Relaxed structures: P6/mmm MgB2(0001) on I41/amd TiO2(112)

10 cells of MgB2(0001) on 3 of TiO2(112), with [1-100] along [11-1]; the film is strained by +4.7% and +2.8% in the plane and −0.6% along its normal. The learned potential PET-MAD placed the film on the substrate, for up to three pairs of terminations. DFT then relaxed up to 6 Å on each side of the interface, with the rest of the substrate held and the rest of the film rigid, and the same atoms of each slab alone.

The strained slab of P6/mmm MgB2(0001) alone (80 B and 40 Mg atoms), relaxed in r2SCAN+rVV10:
120
Lattice="0 5.4594 0 -16.0597 0 0 0 0 25.6" pbc="T T F"
B -7.258 0.664 6.612
B -6.869 3.993 6.61
B -7.45 2.433 6.734
B -10.327 0.949 6.85
B -8.727 1.336 6.769
B -14.618 2.024 6.826
B -13.161 2.601 6.797
B -11.926 3.689 6.835
B -11.107 5.029 6.777
B -5.858 5.203 6.841
B -0.604 5.332 6.834
B -5.875 1.531 6.939
B -11.586 2.063 6.931
B -0.013 1.389 6.992
B -4.478 4.146 7.024
B -4.441 2.396 7.125
B -1.558 4.083 7.052
B -2.926 5.177 7.139
B -3.004 1.47 7.217
B -1.498 2.339 7.156
Mg -9.665 3.079 8.317
Mg -14.386 0.607 8.832
Mg -4.601 0.562 8.839
Mg -15.986 3.276 8.772
Mg -3.042 3.287 8.847
Mg -7.912 0.508 8.936
Mg -6.211 3.258 8.88
Mg -11.147 0.512 9.003
Mg -1.506 0.585 8.956
Mg -12.756 3.276 9.017
B -6.298 1.442 10.49
B -15.945 1.476 10.536
B -12.752 1.451 10.513
B -9.51 1.468 10.463
B -14.363 2.368 10.505
B -11.096 2.368 10.496
B -7.915 2.358 10.461
B -14.369 4.207 10.465
B -11.09 4.157 10.499
B -7.926 4.152 10.451
B -4.691 4.192 10.529
B -9.509 5.042 10.466
B -15.944 5.107 10.506
B -12.759 5.108 10.494
B -6.278 5.087 10.495
B -3.109 1.465 10.575
B -4.668 2.357 10.551
B -1.47 2.393 10.553
B -1.487 4.194 10.557
B -3.082 5.1 10.564
Mg -14.331 0.545 12.26
Mg -11.119 0.545 12.26
Mg -7.907 0.545 12.26
Mg -4.696 0.545 12.26
Mg -1.484 0.545 12.26
Mg -15.937 3.275 12.26
Mg -12.725 3.275 12.26
Mg -9.513 3.275 12.26
Mg -6.301 3.275 12.26
Mg -3.09 3.275 12.26
B -15.937 1.451 13.995
B -12.725 1.451 13.995
B -9.513 1.451 13.995
B -6.301 1.451 13.995
B -3.089 1.451 13.995
B -14.331 2.369 13.995
B -11.119 2.369 13.995
B -7.907 2.369 13.995
B -4.695 2.369 13.995
B -1.483 2.369 13.995
B -14.331 4.181 13.995
B -11.119 4.181 13.995
B -7.907 4.181 13.995
B -4.695 4.181 13.995
B -1.483 4.181 13.995
B -15.937 5.098 13.995
B -12.725 5.098 13.995
B -9.513 5.098 13.995
B -6.301 5.098 13.995
B -3.089 5.098 13.995
Mg -14.332 0.547 15.674
Mg -11.12 0.547 15.674
Mg -7.909 0.547 15.674
Mg -4.697 0.547 15.674
Mg -1.485 0.547 15.674
Mg -15.938 3.277 15.674
Mg -12.726 3.277 15.674
Mg -9.514 3.277 15.674
Mg -6.303 3.277 15.674
Mg -3.091 3.277 15.674
B -15.936 1.452 17.412
B -12.724 1.452 17.412
B -9.512 1.452 17.412
B -6.3 1.452 17.412
B -3.088 1.452 17.412
B -14.332 2.369 17.416
B -11.12 2.369 17.416
B -7.908 2.369 17.416
B -4.696 2.369 17.416
B -1.484 2.369 17.416
B -14.33 4.182 17.412
B -11.118 4.182 17.412
B -7.906 4.182 17.412
B -4.694 4.182 17.412
B -1.482 4.182 17.412
B -15.938 5.099 17.416
B -12.726 5.099 17.416
B -9.514 5.099 17.416
B -6.302 5.099 17.416
B -3.09 5.099 17.416
Mg -14.332 0.546 18.986
Mg -11.12 0.546 18.986
Mg -7.908 0.546 18.986
Mg -4.696 0.546 18.986
Mg -1.484 0.546 18.986
Mg -15.938 3.275 18.986
Mg -12.726 3.275 18.986
Mg -9.514 3.275 18.986
Mg -6.302 3.275 18.986
Mg -3.09 3.275 18.986

The interface (80 B, 40 Mg, 96 O and 48 Ti atoms), relaxed in r2SCAN+rVV10:
264
Lattice="0 5.4594 0 -16.0597 0 0 0 0 44.8" pbc="T T F"
O -10.784 2.22 6.582
O -5.431 2.22 6.582
O -0.078 2.22 6.582
O -11.97 4.95 6.584
O -6.616 4.95 6.584
O -1.263 4.95 6.584
Ti -11.832 1.005 7.569
Ti -6.478 1.005 7.569
Ti -1.125 1.005 7.569
Ti -10.923 3.733 7.569
Ti -5.57 3.733 7.569
Ti -0.217 3.733 7.569
O -15.993 0.151 8.563
O -10.64 0.151 8.563
O -5.286 0.151 8.563
O -12.113 2.88 8.564
O -6.76 2.88 8.564
O -1.406 2.88 8.564
O -13.38 0.786 8.824
O -8.027 0.786 8.824
O -2.674 0.786 8.824
O -14.726 3.515 8.826
O -9.373 3.515 8.826
O -4.019 3.515 8.826
Ti -14.641 5.182 9.848
Ti -9.287 5.182 9.848
Ti -3.934 5.182 9.848
Ti -13.465 2.453 9.851
Ti -8.112 2.453 9.851
Ti -2.759 2.453 9.851
O -14.734 1.464 10.817
O -9.381 1.464 10.817
O -4.028 1.464 10.817
O -13.372 4.193 10.818
O -8.019 4.193 10.818
O -2.665 4.193 10.818
O -12.069 2.121 11.201
O -6.716 2.121 11.201
O -1.363 2.121 11.201
O -16.037 4.851 11.2
O -10.683 4.851 11.2
O -5.33 4.851 11.2
Ti -10.707 1.102 12.163
Ti -5.353 1.102 12.163
Ti 0 1.102 12.163
Ti -12.045 3.832 12.163
Ti -6.692 3.832 12.163
Ti -1.338 3.832 12.163
O -12.045 0.102 13.136
O -6.692 0.102 13.136
O -1.338 0.102 13.136
O -10.707 2.831 13.136
O -5.353 2.831 13.136
O 0 2.831 13.136
O -14.721 0.79 13.523
O -9.368 0.79 13.523
O -4.015 0.79 13.523
O -13.383 3.52 13.523
O -8.03 3.52 13.523
O -2.677 3.52 13.523
Ti -14.721 2.519 14.496
Ti -9.368 2.519 14.496
Ti -4.015 2.519 14.496
Ti -13.383 5.249 14.496
Ti -8.03 5.249 14.496
Ti -2.677 5.249 14.496
O -13.383 1.519 15.469
O -8.03 1.519 15.469
O -2.677 1.519 15.469
O -14.721 4.249 15.469
O -9.368 4.249 15.469
O -4.015 4.249 15.469
O -10.707 2.208 15.856
O -5.353 2.208 15.856
O 0 2.208 15.856
O -12.045 4.937 15.856
O -6.692 4.937 15.856
O -1.338 4.937 15.856
Ti -12.045 1.207 16.829
Ti -6.692 1.207 16.829
Ti -1.338 1.207 16.829
Ti -10.707 3.937 16.829
Ti -5.353 3.937 16.829
Ti 0 3.937 16.829
O -10.707 0.207 17.802
O -5.353 0.207 17.802
O 0 0.207 17.802
O -12.045 2.937 17.802
O -6.692 2.937 17.802
O -1.338 2.937 17.802
O -13.383 0.895 18.189
O -8.03 0.895 18.189
O -2.677 0.895 18.189
O -14.721 3.625 18.189
O -9.368 3.625 18.189
O -4.015 3.625 18.189
Ti -13.383 2.625 19.162
Ti -8.03 2.625 19.162
Ti -2.677 2.625 19.162
Ti -14.721 5.354 19.162
Ti -9.368 5.354 19.162
Ti -4.015 5.354 19.162
O -4.071 1.646 20.101
O -7.974 4.376 20.101
O -14.744 1.618 20.164
O -9.366 1.617 20.178
O -13.361 4.348 20.164
O -2.679 4.347 20.178
O -12.052 2.269 20.56
O -6.711 2.277 20.553
O -1.382 2.264 20.578
O -16.053 4.999 20.56
O -10.663 4.994 20.578
O -5.334 5.007 20.553
Ti -5.338 1.281 21.438
Ti -6.707 4.011 21.438
Ti -10.744 1.296 21.482
Ti -0.033 1.287 21.49
Ti -12.012 4.017 21.49
Ti -1.301 4.026 21.482
O -11.973 0.226 22.599
O -6.496 0.189 22.637
O -1.304 0.212 22.606
O -10.742 2.942 22.606
O -5.55 2.919 22.636
O -0.073 2.956 22.599
O -3.89 1.048 22.678
O -8.155 3.777 22.678
O -14.707 0.924 22.844
O -13.398 3.653 22.844
O -9.367 0.912 22.905
O -2.679 3.641 22.905
Ti -8.005 0 23.669
Ti -9.22 2.661 23.737
Ti -4.042 2.73 23.669
Ti -2.826 5.39 23.737
Ti -14.662 2.652 23.751
Ti -13.444 5.382 23.752
O -7.868 1.593 24.835
O -4.179 4.323 24.834
O -13.628 1.542 25.056
O -3.569 1.578 25.142
O -14.482 4.272 25.054
O -8.48 4.307 25.142
Mg -4.977 0.471 26.283
Mg -7.073 3.199 26.283
Mg -14.82 0.532 26.395
Mg -11.71 0.657 26.391
Mg -1.981 0.659 26.434
Mg -13.29 3.262 26.395
Mg -10.069 3.389 26.434
Mg -0.341 3.387 26.392
Mg -8.466 0.533 26.474
Mg -3.584 3.263 26.474
B -5.244 2.377 27.934
B -6.808 5.106 27.935
B -10.052 1.482 28.011
B -6.807 1.453 27.952
B -0.379 1.492 28.001
B -14.853 2.418 28.041
B -11.672 2.416 28.013
B -8.453 2.402 28.03
B -1.994 2.417 28.03
B -11.671 4.222 28.001
B -5.242 4.183 27.952
B -1.998 4.212 28.011
B -13.258 5.147 28.041
B -10.058 5.147 28.03
B -3.599 5.132 28.03
B -0.379 5.146 28.013
B -13.258 1.487 28.07
B -3.611 1.46 28.067
B -14.851 4.217 28.07
B -8.439 4.189 28.067
Mg -14.858 0.585 29.787
Mg -11.651 0.589 29.778
Mg -8.43 0.581 29.771
Mg -5.23 0.572 29.753
Mg -2.01 0.584 29.78
Mg -13.253 3.314 29.787
Mg -10.041 3.313 29.779
Mg -6.821 3.301 29.754
Mg -3.622 3.311 29.772
Mg -0.4 3.318 29.779
B -13.252 1.492 31.478
B -10.04 1.492 31.478
B -6.828 1.492 31.478
B -3.616 1.492 31.478
B -0.404 1.492 31.478
B -14.858 2.409 31.478
B -11.646 2.409 31.478
B -8.434 2.409 31.478
B -5.223 2.409 31.478
B -2.011 2.409 31.478
B -14.858 4.222 31.478
B -11.646 4.222 31.478
B -8.434 4.222 31.478
B -5.222 4.222 31.478
B -2.01 4.222 31.478
B -13.252 5.139 31.478
B -10.04 5.139 31.478
B -6.829 5.139 31.478
B -3.617 5.139 31.478
B -0.405 5.139 31.478
Mg -14.859 0.585 33.215
Mg -11.647 0.585 33.215
Mg -8.435 0.585 33.215
Mg -5.223 0.585 33.215
Mg -2.011 0.585 33.215
Mg -13.253 3.315 33.215
Mg -10.041 3.315 33.215
Mg -6.829 3.315 33.215
Mg -3.617 3.315 33.215
Mg -0.405 3.315 33.215
B -13.252 1.49 34.919
B -10.04 1.49 34.919
B -6.828 1.49 34.919
B -3.616 1.49 34.919
B -0.404 1.49 34.919
B -14.859 2.409 34.919
B -11.647 2.409 34.919
B -8.435 2.409 34.919
B -5.223 2.409 34.919
B -2.011 2.409 34.919
B -14.858 4.22 34.919
B -11.646 4.22 34.919
B -8.434 4.22 34.919
B -5.222 4.22 34.919
B -2.01 4.22 34.919
B -13.253 5.138 34.919
B -10.041 5.138 34.919
B -6.829 5.138 34.919
B -3.618 5.138 34.919
B -0.406 5.138 34.919
Mg -14.862 0.591 36.638
Mg -11.65 0.591 36.638
Mg -8.438 0.591 36.638
Mg -5.226 0.591 36.638
Mg -2.014 0.591 36.638
Mg -13.256 3.321 36.638
Mg -10.044 3.321 36.638
Mg -6.832 3.321 36.638
Mg -3.62 3.321 36.638
Mg -0.408 3.321 36.638
B -13.257 1.504 38.271
B -10.045 1.504 38.271
B -6.833 1.504 38.271
B -3.621 1.504 38.271
B -0.409 1.504 38.271
B -14.859 2.415 38.271
B -11.647 2.415 38.271
B -8.435 2.415 38.271
B -5.223 2.415 38.271
B -2.011 2.415 38.271
B -14.863 4.233 38.271
B -11.651 4.233 38.271
B -8.439 4.233 38.271
B -5.227 4.233 38.271
B -2.015 4.233 38.271
B -13.253 5.145 38.271
B -10.041 5.145 38.271
B -6.829 5.145 38.271
B -3.617 5.145 38.271
B -0.405 5.145 38.271

The strained slab of P6/mmm MgB2(0001) alone (80 B and 40 Mg atoms), relaxed in r2SCAN+rVV10:
120
Lattice="0 5.4594 0 -16.0597 0 0 0 0 25.6" pbc="T T F"
Mg -14.857 0.6 6.871
Mg -11.645 0.6 6.871
Mg -8.433 0.6 6.871
Mg -5.221 0.601 6.871
Mg -2.01 0.6 6.871
Mg -13.251 3.33 6.871
Mg -10.039 3.33 6.871
Mg -6.827 3.33 6.871
Mg -3.615 3.33 6.871
Mg -0.404 3.33 6.871
B -13.252 1.508 8.452
B -10.04 1.508 8.452
B -6.828 1.508 8.452
B -3.616 1.508 8.451
B -0.404 1.508 8.452
B -14.857 2.422 8.451
B -11.645 2.422 8.451
B -8.433 2.422 8.451
B -5.221 2.423 8.451
B -2.009 2.422 8.451
B -14.857 4.238 8.452
B -11.646 4.238 8.452
B -8.434 4.238 8.452
B -5.222 4.238 8.452
B -2.01 4.238 8.452
B -13.251 5.152 8.451
B -10.039 5.152 8.451
B -6.827 5.152 8.451
B -3.615 5.152 8.452
B -0.403 5.152 8.451
Mg -14.857 0.601 10.21
Mg -11.645 0.601 10.21
Mg -8.433 0.601 10.21
Mg -5.221 0.601 10.21
Mg -2.009 0.601 10.21
Mg -13.251 3.33 10.21
Mg -10.039 3.33 10.21
Mg -6.827 3.33 10.21
Mg -3.615 3.33 10.21
Mg -0.404 3.33 10.21
B -13.251 1.507 11.899
B -10.039 1.507 11.899
B -6.827 1.507 11.899
B -3.615 1.507 11.899
B -0.403 1.507 11.899
B -14.857 2.424 11.899
B -11.645 2.424 11.899
B -8.433 2.424 11.899
B -5.221 2.424 11.899
B -2.01 2.424 11.899
B -14.857 4.237 11.899
B -11.645 4.237 11.899
B -8.433 4.237 11.899
B -5.221 4.237 11.899
B -2.009 4.237 11.899
B -13.251 5.154 11.899
B -10.039 5.154 11.899
B -6.827 5.154 11.899
B -3.615 5.154 11.899
B -0.404 5.154 11.899
Mg -14.857 0.6 13.636
Mg -11.646 0.6 13.636
Mg -8.434 0.6 13.636
Mg -5.222 0.6 13.636
Mg -2.01 0.6 13.636
Mg -13.252 3.33 13.636
Mg -10.04 3.33 13.636
Mg -6.828 3.33 13.636
Mg -3.616 3.33 13.636
Mg -0.404 3.33 13.636
B -13.251 1.505 15.34
B -10.039 1.505 15.34
B -6.827 1.505 15.34
B -3.615 1.505 15.34
B -0.403 1.505 15.34
B -14.858 2.424 15.34
B -11.646 2.424 15.34
B -8.434 2.424 15.34
B -5.222 2.424 15.34
B -2.01 2.424 15.34
B -14.857 4.235 15.34
B -11.645 4.235 15.34
B -8.433 4.235 15.34
B -5.221 4.235 15.34
B -2.009 4.235 15.34
B -13.252 5.153 15.34
B -10.04 5.153 15.34
B -6.828 5.153 15.34
B -3.616 5.153 15.34
B -0.404 5.153 15.34
Mg -14.861 0.606 17.058
Mg -11.649 0.606 17.058
Mg -8.437 0.606 17.058
Mg -5.225 0.606 17.058
Mg -2.013 0.606 17.058
Mg -13.255 3.336 17.058
Mg -10.043 3.336 17.058
Mg -6.831 3.336 17.058
Mg -3.619 3.336 17.058
Mg -0.407 3.336 17.058
B -13.256 1.518 18.692
B -10.044 1.518 18.692
B -6.832 1.518 18.692
B -3.62 1.518 18.692
B -0.408 1.518 18.692
B -14.858 2.43 18.692
B -11.646 2.43 18.692
B -8.434 2.43 18.692
B -5.222 2.43 18.692
B -2.01 2.43 18.692
B -14.862 4.248 18.692
B -11.65 4.248 18.692
B -8.438 4.248 18.692
B -5.226 4.248 18.692
B -2.014 4.248 18.692
B -13.252 5.16 18.692
B -10.04 5.16 18.692
B -6.828 5.16 18.692
B -3.616 5.16 18.692
B -0.404 5.16 18.692
